Relaxed structures from a DFT study of rutile TiO2; (001) film strained 50% of the way to the lattice of WO2

They can include metastable forms, forms that only their symmetry keeps from distorting, and reference structures, such as a clean host or a free molecule. Many lattices were held, and may come from another functional. Learned potentials proposed many of the starting structures, and made any amorphous part.

A crystal, started in the rutile structure (TiO2), loosely relaxed in PBEsol while clamped as a (001) film:
{"group": "Ima2", "cell": {"a": 11.589, "b": 6.706, "c": 6.706}, "sites": [["O", "4a", 0, 0, 0.0517], ["O", "4a", 0, 0, 0.4363], ["O", "4b", 0.25, 0.0004, 0.0523], ["O", "4b", 0.25, 0.5016, 0.9369], ["O", "8c", 0.1244, 0.1912, 0.7475], ["O", "8c", 0.1249, 0.6936, 0.248], ["Ti", "4a", 0, 0, 0.7663], ["Ti", "4b", 0.25, 0.0195, 0.7648], ["Ti", "8c", 0.125, 0.521, 0.7556]]}

A crystal, started in the rutile structure (TiO2), relaxed in PBEsol while clamped as a (001) film:
{"group": "I-4", "cell": {"a": 6.706, "c": 11.586}, "sites": [["O", "8g", 0.0565, 0.2505, 0.3128], ["O", "8g", 0.0568, 0.2499, 0.0622], ["O", "8g", 0.0582, 0.2486, 0.813], ["O", "8g", 0.0592, 0.2501, 0.562], ["Ti", "8g", 0.2247, 0.7452, 0.0628], ["Ti", "8g", 0.2306, 0.2337, 0.6877]]}

A crystal, started in the rutile structure (TiO2), relaxed in r2SCAN+rVV10 while clamped as a (001) film:
{"group": "I-4", "cell": {"a": 6.697, "c": 11.622}, "sites": [["O", "8g", 0.0563, 0.2506, 0.3129], ["O", "8g", 0.0564, 0.25, 0.0621], ["O", "8g", 0.0576, 0.2486, 0.8127], ["O", "8g", 0.0585, 0.2502, 0.5622], ["Ti", "8g", 0.2265, 0.7448, 0.0627], ["Ti", "8g", 0.2318, 0.236, 0.6877]]}

A crystal, started in the rutile structure (TiO2), relaxed in LDA while clamped as a (001) film:
{"group": "I-4", "cell": {"a": 6.655, "c": 11.479}, "sites": [["O", "8g", 0.0561, 0.25, 0.3124], ["O", "8g", 0.0565, 0.25, 0.0625], ["O", "8g", 0.0567, 0.2494, 0.8131], ["O", "8g", 0.0572, 0.25, 0.562], ["Ti", "8g", 0.2294, 0.7462, 0.0627], ["Ti", "8g", 0.2335, 0.2367, 0.6876]]}
